Relaxed structures from a DFT study of interstitial Al at the Si core of the basal 90° Shockley partial in SiC (P63mc)

They can include metastable forms and reference structures, such as a clean host or a free molecule. Learned potentials proposed many of the starting structures, and made any amorphous part.

The defect in the perfect supercell (AlC448Si448, charge +1), relaxed in r2SCAN:
897
Lattice="18.6574 -20.1532 -1.5388 18.6574 20.1532 1.5388 0 0 12.3107" pbc="T T T"
Si 17.764 -17.617 0.004
C 17.771 -15.729 0.001
Si 15.99 -15.107 0
Si 21.325 -15.09 0.004
C 15.992 -13.222 -0.001
C 21.324 -13.209 0
Si 14.214 -12.592 -0.001
Si 19.545 -12.581 0
Si 24.881 -12.582 0
C 14.215 -10.699 -0.001
C 19.546 -10.691 -0.001
C 24.878 -10.691 0
Si 10.662 -10.08 -0.001
Si 15.991 -10.071 -0.001
Si 21.323 -10.067 0
Si 26.655 -10.071 -0.001
C 10.663 -8.192 -0.001
C 15.992 -8.185 -0.001
C 21.323 -8.181 -0.001
C 26.654 -8.184 -0.001
Si 7.124 -7.581 -0.001
Si 12.439 -7.558 -0.001
Si 17.768 -7.552 -0.001
Si 23.1 -7.551 -0.001
Si 28.43 -7.556 -0.001
C 7.138 -5.699 -0.001
C 12.44 -5.663 -0.001
C 17.769 -5.66 -0.001
C 23.099 -5.658 -0.001
C 28.43 -5.661 -0.001
Si 5.35 -5.121 -0.001
Si 10.664 -5.042 -0.001
Si 15.992 -5.037 -0.001
Si 21.322 -5.035 -0.001
Si 26.652 -5.037 -0.001
Si 31.979 -5.043 -0.001
Si 3.666 -3.401 -0.001
C 5.455 -3.193 -0.001
C 10.663 -3.152 -0.001
C 31.981 -3.152 -0.001
C 15.992 -3.149 -0.001
C 21.323 -3.148 -0.001
C 26.653 -3.149 -0.001
Si 8.888 -2.522 -0.001
Si 14.216 -2.519 -0.001
Si 19.545 -2.518 -0.001
Si 24.875 -2.518 -0.001
Si 30.202 -2.52 -0.001
Al 2.142 -1.621 -0.001
C 8.884 -0.624 -0.001
C 14.215 -0.625 -0.001
C 19.546 -0.625 -0.001
C 24.878 -0.625 -0.001
C 30.209 -0.625 -0.001
C 35.529 -0.621 -0.001
C 3.535 -0.381 -0.001
Si 10.664 0 -0.001
Si 15.992 -0.002 -0.001
Si 21.323 -0.002 -0.001
Si 26.653 -0.001 -0.001
Si 31.98 0.001 -0.001
C 18.667 -18.267 1.531
C 15.105 -15.738 1.538
C 20.43 -15.705 1.548
Si 18.654 -15.094 1.542
C 13.328 -13.227 1.538
C 18.655 -13.213 1.539
C 23.991 -13.212 1.54
Si 16.878 -12.586 1.539
Si 22.214 -12.58 1.539
C 11.551 -10.703 1.538
C 16.88 -10.695 1.538
C 22.212 -10.69 1.538
Si 13.327 -10.076 1.538
Si 18.656 -10.069 1.538
Si 23.99 -10.068 1.539
C 8.002 -8.202 1.543
C 13.328 -8.188 1.538
C 18.657 -8.183 1.538
C 23.988 -8.182 1.538
C 29.318 -8.187 1.538
Si 9.776 -7.562 1.539
Si 15.104 -7.555 1.538
Si 20.434 -7.551 1.538
Si 25.765 -7.553 1.538
C 9.779 -5.666 1.541
C 15.104 -5.661 1.538
C 20.434 -5.658 1.538
C 25.765 -5.66 1.538
C 31.094 -5.664 1.538
Si 8.003 -5.049 1.538
Si 13.328 -5.039 1.538
Si 18.657 -5.036 1.538
Si 23.987 -5.036 1.538
Si 29.316 -5.039 1.538
C 8.007 -3.154 1.544
C 13.327 -3.15 1.538
C 29.317 -3.15 1.538
C 18.657 -3.149 1.538
C 23.988 -3.148 1.538
Si 6.239 -2.516 1.543
Si 11.552 -2.52 1.538
Si 16.88 -2.518 1.538
Si 22.211 -2.518 1.538
Si 27.539 -2.519 1.538
Si 32.861 -2.521 1.538
C 0.93 -0.65 1.49
C 6.215 -0.618 1.537
C 11.55 -0.624 1.538
C 16.88 -0.625 1.538
C 22.212 -0.625 1.538
C 27.543 -0.625 1.538
C 32.873 -0.625 1.539
Si 8 0.005 1.536
Si 13.328 -0.001 1.538
Si 18.658 -0.002 1.538
Si 23.988 -0.002 1.538
Si 29.317 -0.001 1.538
Si 34.639 0.006 1.543
C 7.999 1.895 1.538
C 13.327 1.887 1.538
C 18.658 1.886 1.538
C 23.989 1.886 1.538
C 29.321 1.887 1.538
C 34.652 1.891 1.539
Si 9.778 2.523 1.538
Si 15.105 2.517 1.538
Si 20.435 2.515 1.538
Si 25.765 2.516 1.538
Si 31.094 2.521 1.538
Si 4.465 2.563 1.54
C 4.448 4.444 1.538
C 9.775 4.418 1.538
C 15.104 4.411 1.538
C 20.435 4.409 1.538
C 25.767 4.41 1.538
C 31.098 4.413 1.538
Si 8.003 5.049 1.539
Si 13.328 5.036 1.538
Si 18.657 5.031 1.538
Si 23.989 5.031 1.538
Si 29.319 5.037 1.538
C 7.998 6.935 1.539
C 13.326 6.925 1.538
C 18.657 6.919 1.538
C 23.99 6.918 1.538
C 29.321 6.924 1.538
Si 16.878 7.547 1.538
Si 22.213 7.546 1.538
Si 11.551 7.558 1.538
Si 27.543 7.552 1.538
C 16.874 9.44 1.538
C 22.213 9.44 1.538
C 27.544 9.446 1.538
C 11.549 9.453 1.538
Si 13.325 10.072 1.538
Si 18.651 10.052 1.538
Si 23.992 10.06 1.538
C 18.645 11.936 1.538
C 23.995 11.948 1.538
C 13.325 11.963 1.538
Si 15.1 12.588 1.538
Si 20.422 12.551 1.538
C 20.382 14.425 1.538
C 15.1 14.487 1.538
Si 18.645 15.064 1.538
C 18.655 16.997 1.538
Si 16.856 17.637 1.538
Si 20.43 -17.583 1.561
Si 2.731 0.156 1.598
C 2.659 1.986 1.565
Si 21.35 15.074 3.009
Si 17.767 -17.631 3.078
C 17.771 -15.738 3.076
Si 15.991 -15.111 3.077
Si 21.326 -15.091 3.082
C 15.993 -13.225 3.077
C 21.325 -13.21 3.079
Si 14.215 -12.593 3.077
Si 19.546 -12.583 3.078
Si 24.881 -12.584 3.078
C 14.216 -10.7 3.077
C 19.546 -10.693 3.077
C 24.878 -10.692 3.077
Si 10.663 -10.08 3.078
Si 15.991 -10.072 3.077
Si 21.323 -10.067 3.077
Si 26.655 -10.071 3.077
C 10.664 -8.191 3.078
C 15.992 -8.186 3.077
C 21.323 -8.181 3.077
C 26.653 -8.184 3.077
Si 7.11 -7.568 3.078
Si 12.44 -7.558 3.078
Si 17.768 -7.553 3.077
Si 23.099 -7.551 3.077
Si 28.429 -7.556 3.077
C 7.112 -5.667 3.079
C 12.441 -5.663 3.078
C 17.769 -5.66 3.077
C 23.099 -5.658 3.077
C 28.429 -5.661 3.077
Si 5.335 -5.055 3.082
Si 10.665 -5.041 3.078
Si 15.992 -5.037 3.077
Si 21.322 -5.035 3.077
Si 26.652 -5.037 3.077
Si 31.978 -5.043 3.078
C 10.665 -3.151 3.079
C 31.98 -3.152 3.077
C 5.316 -3.148 3.065
C 15.992 -3.149 3.077
C 21.323 -3.148 3.077
C 26.653 -3.149 3.077
Si 3.548 -2.491 3.074
Si 8.892 -2.522 3.079
Si 14.216 -2.519 3.077
Si 19.546 -2.518 3.077
Si 24.875 -2.518 3.077
Si 30.201 -2.52 3.077
C 3.565 -0.591 3.084
C 8.884 -0.623 3.076
C 14.215 -0.625 3.077
C 19.546 -0.625 3.077
C 24.878 -0.625 3.077
C 30.208 -0.625 3.077
C 35.551 -0.63 3.07
Si 0.008 0 3.082
Si 5.352 0.018 3.081
Si 10.664 0 3.076
Si 15.992 -0.002 3.077
Si 21.323 -0.002 3.077
Si 26.653 -0.001 3.077
Si 31.98 0.001 3.079
C 5.336 1.905 3.077
C 10.663 1.889 3.077
C 15.992 1.886 3.077
C 21.323 1.886 3.077
C 26.655 1.886 3.077
C 31.986 1.888 3.077
Si 7.117 2.531 3.078
Si 12.441 2.519 3.077
Si 17.769 2.516 3.077
Si 23.1 2.515 3.077
Si 28.43 2.518 3.077
Si 33.758 2.524 3.078
C 7.111 4.424 3.077
C 12.439 4.414 3.077
C 17.769 4.41 3.077
C 23.101 4.409 3.077
C 28.433 4.411 3.077
Si 10.664 5.04 3.077
Si 15.992 5.033 3.077
Si 21.323 5.031 3.077
Si 26.654 5.033 3.077
Si 31.983 5.04 3.077
Si 5.338 5.057 3.08
C 10.662 6.929 3.077
C 15.991 6.921 3.078
C 21.324 6.918 3.077
C 26.656 6.92 3.077
Si 19.546 7.546 3.077
Si 24.878 7.548 3.077
Si 8.887 7.564 3.078
Si 14.215 7.553 3.077
Si 30.207 7.557 3.077
C 14.213 9.449 3.077
C 19.545 9.44 3.077
C 24.88 9.441 3.078
C 8.885 9.457 3.077
Si 10.662 10.077 3.077
Si 15.99 10.066 3.077
Si 21.324 10.058 3.078
Si 26.657 10.065 3.079
C 21.323 11.945 3.078
C 15.988 11.958 3.077
Si 12.436 12.593 3.077
Si 17.765 12.574 3.077
Si 23.109 12.56 3.089
C 23.127 14.438 3.108
C 17.758 14.48 3.081
Si 15.983 15.103 3.079
C 15.987 17 3.078
C 21.247 17.034 3.098
Si 19.436 17.545 3.19
Si 18.655 -20.148 4.616
C 18.661 -18.263 4.616
Si 20.437 -17.616 4.616
C 15.106 -15.739 4.616
C 20.435 -15.726 4.616
Si 18.658 -15.107 4.616
C 13.329 -13.227 4.616
C 18.657 -13.221 4.616
C 23.99 -13.216 4.616
Si 16.88 -12.59 4.616
Si 22.215 -12.579 4.616
C 11.552 -10.703 4.616
C 16.881 -10.697 4.616
C 22.213 -10.689 4.616
Si 13.327 -10.076 4.616
Si 18.657 -10.069 4.616
Si 23.99 -10.067 4.616
C 7.999 -8.194 4.617
C 13.328 -8.188 4.616
C 18.657 -8.183 4.616
C 23.988 -8.181 4.616
C 29.318 -8.187 4.616
Si 9.775 -7.56 4.616
Si 15.104 -7.555 4.616
Si 20.434 -7.551 4.616
Si 25.765 -7.553 4.616
C 9.775 -5.664 4.617
C 15.105 -5.661 4.616
C 20.434 -5.659 4.616
C 25.765 -5.659 4.616
C 31.092 -5.664 4.616
Si 7.999 -5.042 4.616
Si 13.328 -5.038 4.616
Si 18.657 -5.036 4.616
Si 23.987 -5.035 4.616
Si 29.315 -5.039 4.616
C 7.992 -3.15 4.614
C 29.316 -3.15 4.615
C 13.328 -3.15 4.617
C 18.657 -3.149 4.616
C 23.988 -3.148 4.616
Si 6.217 -2.518 4.613
Si 11.552 -2.519 4.617
Si 16.881 -2.519 4.616
Si 22.211 -2.518 4.616
Si 27.539 -2.519 4.615
Si 32.858 -2.522 4.62
C 0.895 -0.627 4.611
C 6.222 -0.62 4.617
C 11.55 -0.624 4.616
C 16.881 -0.625 4.616
C 22.212 -0.625 4.616
C 27.543 -0.625 4.616
C 32.877 -0.626 4.614
Si 2.672 0.018 4.625
Si 8.003 0.003 4.616
Si 13.328 -0.001 4.616
Si 18.658 -0.002 4.616
Si 23.988 -0.002 4.616
Si 29.318 -0.001 4.616
Si 34.65 0.002 4.617
C 2.666 1.905 4.619
C 7.998 1.892 4.616
C 13.327 1.888 4.616
C 18.658 1.886 4.616
C 23.989 1.886 4.616
C 29.321 1.887 4.616
C 34.653 1.887 4.615
Si 4.449 2.536 4.617
Si 9.777 2.522 4.616
Si 15.105 2.517 4.616
Si 20.435 2.515 4.616
Si 25.765 2.516 4.616
Si 31.095 2.52 4.616
C 4.443 4.428 4.616
C 9.774 4.417 4.616
C 15.104 4.411 4.616
C 20.435 4.409 4.616
C 25.767 4.41 4.616
C 31.098 4.413 4.616
Si 8.001 5.046 4.617
Si 13.328 5.036 4.616
Si 18.658 5.032 4.616
Si 23.989 5.031 4.616
Si 29.319 5.036 4.616
C 7.998 6.933 4.616
C 13.327 6.925 4.616
C 18.657 6.92 4.616
C 23.99 6.919 4.617
C 29.321 6.923 4.616
Si 22.212 7.547 4.617
Si 11.551 7.558 4.616
Si 16.881 7.55 4.616
Si 27.543 7.552 4.617
C 16.88 9.446 4.616
C 22.213 9.441 4.617
C 27.545 9.445 4.618
C 11.549 9.453 4.616
Si 13.326 10.072 4.616
Si 18.658 10.064 4.616
Si 23.993 10.057 4.621
C 23.995 11.939 4.625
C 13.325 11.963 4.616
C 18.657 11.956 4.616
Si 15.1 12.587 4.617
Si 20.437 12.585 4.616
C 15.099 14.486 4.617
C 20.439 14.482 4.604
Si 18.656 15.064 4.627
Si 16.841 17.626 4.633
C 18.604 16.966 4.679
Si 21.326 -15.091 6.149
Si 21.325 15.104 6.143
C 21.32 17.007 6.147
Si 17.767 -17.631 6.154
C 17.771 -15.738 6.156
Si 15.991 -15.111 6.154
C 15.993 -13.225 6.155
C 21.325 -13.21 6.152
Si 14.215 -12.593 6.154
Si 19.546 -12.583 6.153
Si 24.881 -12.584 6.153
C 14.216 -10.7 6.154
C 19.546 -10.693 6.154
C 24.878 -10.692 6.154
Si 10.663 -10.079 6.154
Si 15.992 -10.072 6.154
Si 21.323 -10.067 6.154
Si 26.655 -10.071 6.154
C 10.664 -8.19 6.155
C 15.993 -8.186 6.154
C 21.323 -8.181 6.154
C 26.653 -8.184 6.154
Si 7.11 -7.563 6.155
Si 12.44 -7.557 6.154
Si 17.769 -7.553 6.154
Si 23.099 -7.551 6.154
Si 28.429 -7.556 6.155
C 7.108 -5.665 6.155
C 12.44 -5.663 6.155
C 17.769 -5.66 6.154
C 23.099 -5.658 6.154
C 28.429 -5.661 6.155
Si 5.331 -5.044 6.155
Si 10.663 -5.04 6.155
Si 15.993 -5.037 6.154
Si 21.322 -5.035 6.154
Si 26.651 -5.037 6.154
Si 31.977 -5.043 6.155
C 10.659 -3.15 6.155
C 31.974 -3.152 6.155
C 5.327 -3.149 6.155
C 15.993 -3.149 6.155
C 21.323 -3.148 6.154
C 26.653 -3.149 6.155
Si 3.556 -2.52 6.154
Si 8.882 -2.52 6.155
Si 14.217 -2.519 6.155
Si 19.546 -2.518 6.154
Si 24.875 -2.518 6.154
Si 30.199 -2.52 6.155
C 3.556 -0.619 6.155
C 8.886 -0.623 6.155
C 14.215 -0.624 6.154
C 19.546 -0.625 6.154
C 24.878 -0.625 6.154
C 30.21 -0.625 6.155
C 35.542 -0.626 6.155
Si 5.338 0.008 6.154
Si 10.665 0 6.154
Si 15.993 -0.002 6.154
Si 21.323 -0.002 6.154
Si 26.653 -0.001 6.155
Si 31.985 0.001 6.155
C 5.332 1.897 6.154
C 10.662 1.889 6.155
C 15.992 1.887 6.155
C 21.323 1.886 6.154
C 26.655 1.886 6.155
C 31.987 1.887 6.155
Si 7.113 2.527 6.154
Si 12.441 2.519 6.155
Si 17.769 2.516 6.155
Si 23.1 2.515 6.154
Si 28.43 2.518 6.155
Si 33.76 2.522 6.155
C 7.109 4.421 6.154
C 12.439 4.414 6.155
C 17.769 4.41 6.155
C 23.1 4.409 6.154
C 28.433 4.411 6.155
Si 10.664 5.04 6.155
Si 15.993 5.034 6.155
Si 21.323 5.031 6.155
Si 26.654 5.033 6.155
Si 31.984 5.039 6.155
Si 5.336 5.051 6.154
C 10.662 6.928 6.155
C 15.992 6.923 6.155
C 21.323 6.919 6.155
C 26.656 6.92 6.155
Si 19.547 7.549 6.154
Si 24.879 7.548 6.156
Si 8.887 7.563 6.155
Si 14.215 7.554 6.155
Si 30.208 7.557 6.155
C 14.214 9.449 6.155
C 19.547 9.445 6.154
C 24.881 9.44 6.158
C 8.885 9.457 6.155
Si 10.662 10.077 6.155
Si 15.991 10.067 6.155
Si 21.325 10.066 6.155
Si 26.656 10.069 6.156
C 15.989 11.958 6.155
C 21.324 11.957 6.155
Si 12.436 12.593 6.155
Si 17.766 12.578 6.158
Si 23.103 12.584 6.155
C 17.762 14.474 6.162
C 23.1 14.485 6.157
Si 15.985 15.102 6.157
C 15.975 16.997 6.164
Si 19.548 17.628 6.176
C 18.667 -18.268 7.701
Si 20.43 -17.583 7.67
C 15.105 -15.738 7.693
C 20.43 -15.705 7.684
Si 18.654 -15.094 7.69
C 13.328 -13.227 7.693
C 18.655 -13.213 7.693
C 23.991 -13.212 7.692
Si 16.878 -12.586 7.693
Si 22.214 -12.58 7.692
C 11.552 -10.703 7.693
C 16.88 -10.695 7.693
C 22.212 -10.69 7.693
Si 13.327 -10.076 7.693
Si 18.657 -10.069 7.693
Si 23.99 -10.068 7.693
C 7.999 -8.194 7.692
C 13.328 -8.188 7.693
C 18.657 -8.183 7.693
C 23.988 -8.182 7.693
C 29.318 -8.187 7.693
Si 9.775 -7.56 7.693
Si 15.104 -7.555 7.693
Si 20.434 -7.551 7.693
Si 25.765 -7.553 7.693
C 9.775 -5.664 7.692
C 15.105 -5.661 7.693
C 20.434 -5.658 7.693
C 25.765 -5.66 7.693
C 31.092 -5.664 7.693
Si 7.999 -5.042 7.693
Si 13.328 -5.038 7.693
Si 18.657 -5.036 7.693
Si 23.987 -5.036 7.693
Si 29.315 -5.039 7.693
C 7.992 -3.15 7.695
C 29.316 -3.15 7.694
C 13.328 -3.15 7.692
C 18.657 -3.149 7.693
C 23.988 -3.148 7.693
Si 6.217 -2.518 7.696
Si 11.552 -2.519 7.692
Si 16.881 -2.519 7.693
Si 22.211 -2.518 7.693
Si 27.539 -2.519 7.694
Si 32.858 -2.522 7.69
C 0.895 -0.627 7.698
C 6.222 -0.62 7.692
C 11.55 -0.624 7.694
C 16.881 -0.625 7.693
C 22.212 -0.625 7.693
C 27.543 -0.625 7.693
C 32.877 -0.626 7.695
Si 2.672 0.018 7.684
Si 8.003 0.003 7.693
Si 13.328 -0.001 7.693
Si 18.658 -0.002 7.693
Si 23.988 -0.002 7.693
Si 29.318 -0.001 7.693
Si 34.65 0.002 7.692
C 2.666 1.905 7.69
C 7.998 1.892 7.693
C 13.327 1.888 7.693
C 18.658 1.886 7.693
C 23.989 1.886 7.693
C 29.321 1.887 7.693
C 34.653 1.887 7.695
Si 4.449 2.536 7.692
Si 9.777 2.522 7.693
Si 15.105 2.517 7.693
Si 20.434 2.515 7.693
Si 25.765 2.516 7.693
Si 31.095 2.52 7.693
C 4.443 4.428 7.693
C 9.774 4.417 7.693
C 15.104 4.412 7.693
C 20.434 4.409 7.693
C 25.767 4.409 7.693
C 31.098 4.413 7.693
Si 8.001 5.046 7.693
Si 13.328 5.036 7.693
Si 18.658 5.032 7.693
Si 23.988 5.031 7.693
Si 29.319 5.037 7.693
C 7.998 6.933 7.693
C 13.327 6.925 7.693
C 18.658 6.921 7.693
C 23.989 6.918 7.693
C 29.321 6.924 7.693
Si 22.213 7.549 7.693
Si 11.551 7.558 7.693
Si 16.881 7.551 7.693
Si 27.543 7.553 7.693
C 16.881 9.447 7.693
C 22.213 9.445 7.693
C 27.545 9.447 7.693
C 11.549 9.453 7.693
Si 13.326 10.072 7.693
Si 18.66 10.065 7.693
Si 23.992 10.066 7.693
C 13.324 11.962 7.693
C 18.66 11.955 7.693
C 23.991 11.957 7.693
Si 15.1 12.587 7.693
Si 20.438 12.588 7.693
C 15.097 14.485 7.693
C 20.437 14.491 7.693
Si 18.658 15.098 7.693
C 18.65 16.997 7.693
Si 16.871 17.63 7.694
Si 17.764 -17.617 9.227
C 17.771 -15.729 9.231
Si 15.99 -15.107 9.232
Si 21.325 -15.09 9.228
C 15.992 -13.222 9.232
C 21.324 -13.209 9.231
Si 14.214 -12.592 9.232
Si 19.545 -12.581 9.232
Si 24.881 -12.582 9.231
C 14.216 -10.699 9.232
C 19.546 -10.691 9.232
C 24.878 -10.691 9.232
Si 10.663 -10.08 9.231
Si 15.991 -10.071 9.232
Si 21.323 -10.067 9.232
Si 26.655 -10.071 9.232
C 10.664 -8.191 9.231
C 15.992 -8.185 9.232
C 21.323 -8.181 9.232
C 26.653 -8.184 9.232
Si 7.11 -7.568 9.231
Si 12.44 -7.558 9.232
Si 17.768 -7.552 9.232
Si 23.1 -7.551 9.232
Si 28.429 -7.556 9.232
C 7.112 -5.667 9.23
C 12.441 -5.663 9.231
C 17.769 -5.66 9.232
C 23.1 -5.659 9.232
C 28.429 -5.661 9.232
Si 5.334 -5.054 9.227
Si 10.665 -5.041 9.231
Si 15.992 -5.037 9.232
Si 21.322 -5.035 9.232
Si 26.652 -5.037 9.232
Si 31.978 -5.043 9.231
C 10.665 -3.151 9.23
C 31.98 -3.152 9.232
C 5.316 -3.148 9.244
C 15.992 -3.149 9.232
C 21.323 -3.148 9.232
C 26.653 -3.149 9.232
Si 3.548 -2.492 9.235
Si 8.892 -2.522 9.231
Si 14.216 -2.519 9.232
Si 19.546 -2.518 9.232
Si 24.875 -2.518 9.232
Si 30.201 -2.52 9.232
C 3.565 -0.591 9.225
C 8.884 -0.623 9.233
C 14.215 -0.625 9.232
C 19.546 -0.625 9.232
C 24.878 -0.625 9.232
C 30.208 -0.625 9.232
C 35.551 -0.63 9.24
Si 0.009 0 9.227
Si 5.352 0.018 9.228
Si 10.664 0 9.233
Si 15.992 -0.002 9.232
Si 21.323 -0.002 9.232
Si 26.653 -0.001 9.232
Si 31.98 0.001 9.231
C 5.336 1.905 9.232
C 10.663 1.889 9.232
C 15.992 1.886 9.232
C 21.323 1.886 9.232
C 26.655 1.886 9.232
C 31.986 1.888 9.232
Si 7.117 2.531 9.231
Si 12.441 2.519 9.232
Si 17.769 2.516 9.232
Si 23.1 2.515 9.232
Si 28.43 2.518 9.232
Si 33.758 2.524 9.231
C 7.111 4.424 9.232
C 12.439 4.414 9.232
C 17.769 4.41 9.232
C 23.1 4.409 9.232
C 28.433 4.411 9.232
Si 10.664 5.04 9.232
Si 15.992 5.034 9.232
Si 21.323 5.031 9.232
Si 26.654 5.033 9.232
Si 31.983 5.04 9.232
Si 5.338 5.057 9.229
C 10.662 6.929 9.232
C 15.992 6.923 9.232
C 21.323 6.919 9.232
C 26.656 6.92 9.232
Si 19.547 7.549 9.232
Si 24.879 7.548 9.23
Si 8.887 7.564 9.231
Si 14.215 7.554 9.232
Si 30.208 7.557 9.232
C 14.214 9.449 9.232
C 19.547 9.445 9.232
C 24.881 9.44 9.229
C 8.885 9.457 9.232
Si 10.661 10.077 9.232
Si 15.991 10.067 9.232
Si 21.325 10.066 9.232
Si 26.656 10.069 9.231
C 15.989 11.958 9.232
C 21.324 11.957 9.232
Si 12.436 12.593 9.232
Si 17.766 12.578 9.229
Si 23.103 12.584 9.232
C 17.762 14.474 9.225
C 23.1 14.485 9.23
Si 15.985 15.102 9.23
Si 21.325 15.104 9.243
C 15.975 16.997 9.223
C 21.32 17.007 9.24
Si 19.548 17.628 9.211
Si 2.731 0.156 10.711
C 2.659 1.986 10.744
C 18.604 16.966 10.708
C 18.662 -18.244 10.771
Si 20.435 -17.584 10.771
C 15.106 -15.737 10.771
C 20.433 -15.708 10.771
Si 18.655 -15.095 10.771
C 13.328 -13.226 10.771
C 18.656 -13.214 10.771
C 23.991 -13.209 10.771
Si 16.878 -12.586 10.771
Si 22.214 -12.579 10.771
C 11.551 -10.703 10.771
C 16.88 -10.695 10.771
C 22.212 -10.689 10.771
Si 13.326 -10.076 10.771
Si 18.656 -10.068 10.771
Si 23.99 -10.068 10.771
C 8.002 -8.202 10.766
C 13.328 -8.188 10.771
C 18.657 -8.183 10.771
C 23.988 -8.182 10.771
C 29.318 -8.187 10.771
Si 9.776 -7.562 10.77
Si 15.104 -7.555 10.771
Si 20.434 -7.551 10.771
Si 25.765 -7.553 10.771
C 9.779 -5.666 10.768
C 15.104 -5.661 10.771
C 20.434 -5.659 10.771
C 25.765 -5.66 10.771
C 31.094 -5.664 10.771
Si 8.003 -5.049 10.771
Si 13.328 -5.039 10.771
Si 18.657 -5.036 10.771
Si 23.987 -5.036 10.771
Si 29.316 -5.039 10.771
C 8.007 -3.154 10.765
C 13.327 -3.15 10.771
C 29.317 -3.15 10.771
C 18.657 -3.149 10.771
C 23.988 -3.148 10.771
Si 6.239 -2.516 10.766
Si 11.552 -2.52 10.771
Si 16.88 -2.519 10.771
Si 22.211 -2.518 10.771
Si 27.539 -2.519 10.771
Si 32.861 -2.521 10.771
C 0.93 -0.65 10.819
C 6.215 -0.618 10.772
C 11.55 -0.624 10.771
C 16.88 -0.625 10.771
C 22.212 -0.625 10.771
C 27.543 -0.625 10.771
C 32.873 -0.625 10.77
Si 8 0.005 10.773
Si 13.328 -0.001 10.771
Si 18.658 -0.002 10.771
Si 23.988 -0.002 10.771
Si 29.317 -0.001 10.771
Si 34.639 0.006 10.766
C 7.999 1.895 10.771
C 13.327 1.887 10.771
C 18.658 1.886 10.771
C 23.989 1.886 10.771
C 29.321 1.887 10.771
C 34.652 1.891 10.771
Si 9.778 2.523 10.771
Si 15.105 2.517 10.771
Si 20.435 2.515 10.771
Si 25.765 2.516 10.771
Si 31.094 2.521 10.771
Si 4.465 2.563 10.77
C 4.448 4.444 10.771
C 9.775 4.418 10.771
C 15.103 4.411 10.771
C 20.434 4.409 10.771
C 25.767 4.41 10.771
C 31.098 4.413 10.771
Si 8.003 5.049 10.77
Si 13.328 5.036 10.771
Si 18.657 5.032 10.771
Si 23.989 5.031 10.771
Si 29.319 5.036 10.771
C 7.998 6.935 10.77
C 13.326 6.925 10.771
C 18.657 6.92 10.77
C 23.99 6.919 10.77
C 29.321 6.923 10.771
Si 22.212 7.547 10.77
Si 11.551 7.558 10.771
Si 16.881 7.55 10.771
Si 27.543 7.552 10.77
C 16.88 9.446 10.771
C 22.213 9.441 10.769
C 27.545 9.445 10.769
C 11.549 9.453 10.771
Si 13.325 10.072 10.771
Si 18.658 10.064 10.771
Si 23.993 10.057 10.766
C 23.995 11.94 10.762
C 13.325 11.963 10.771
C 18.656 11.956 10.771
Si 15.1 12.587 10.77
Si 20.437 12.585 10.771
C 15.099 14.486 10.77
C 20.439 14.481 10.783
Si 18.656 15.064 10.759
Si 16.841 17.626 10.755
Si 19.436 17.544 12.197
Si 5.336 0.02 12.31
Si 37.267 0.047 12.31
C 5.344 1.918 12.31
C 10.662 1.89 12.31
C 15.992 1.886 12.31
C 21.323 1.886 12.31
C 26.655 1.886 12.31
C 31.987 1.888 12.31
Si 7.12 2.539 12.31
Si 12.441 2.519 12.31
Si 17.769 2.516 12.31
Si 23.1 2.515 12.31
Si 28.43 2.518 12.31
Si 33.758 2.525 12.31
C 7.114 4.431 12.31
C 12.439 4.414 12.31
C 17.769 4.41 12.31
C 23.101 4.409 12.31
C 28.433 4.411 12.31
Si 10.664 5.04 12.31
Si 15.992 5.033 12.309
Si 21.323 5.031 12.31
Si 26.654 5.033 12.31
Si 31.983 5.04 12.31
Si 5.341 5.063 12.31
C 10.662 6.929 12.31
C 15.991 6.921 12.309
C 21.324 6.918 12.309
C 26.656 6.92 12.31
Si 19.546 7.546 12.309
Si 24.878 7.548 12.309
Si 8.887 7.564 12.31
Si 14.215 7.553 12.31
Si 30.207 7.557 12.31
C 14.213 9.449 12.309
C 19.545 9.44 12.309
C 24.88 9.441 12.309
C 8.885 9.457 12.31
Si 10.662 10.077 12.31
Si 15.99 10.066 12.31
Si 21.324 10.058 12.308
Si 26.657 10.065 12.307
C 21.323 11.945 12.308
C 15.988 11.958 12.309
Si 12.436 12.593 12.31
Si 17.765 12.574 12.31
Si 23.109 12.56 12.298
C 23.127 14.438 12.279
C 17.758 14.48 12.306
Si 15.983 15.103 12.308
C 15.987 17 12.309
C 21.247 17.034 12.288
Si 21.349 15.073 12.377
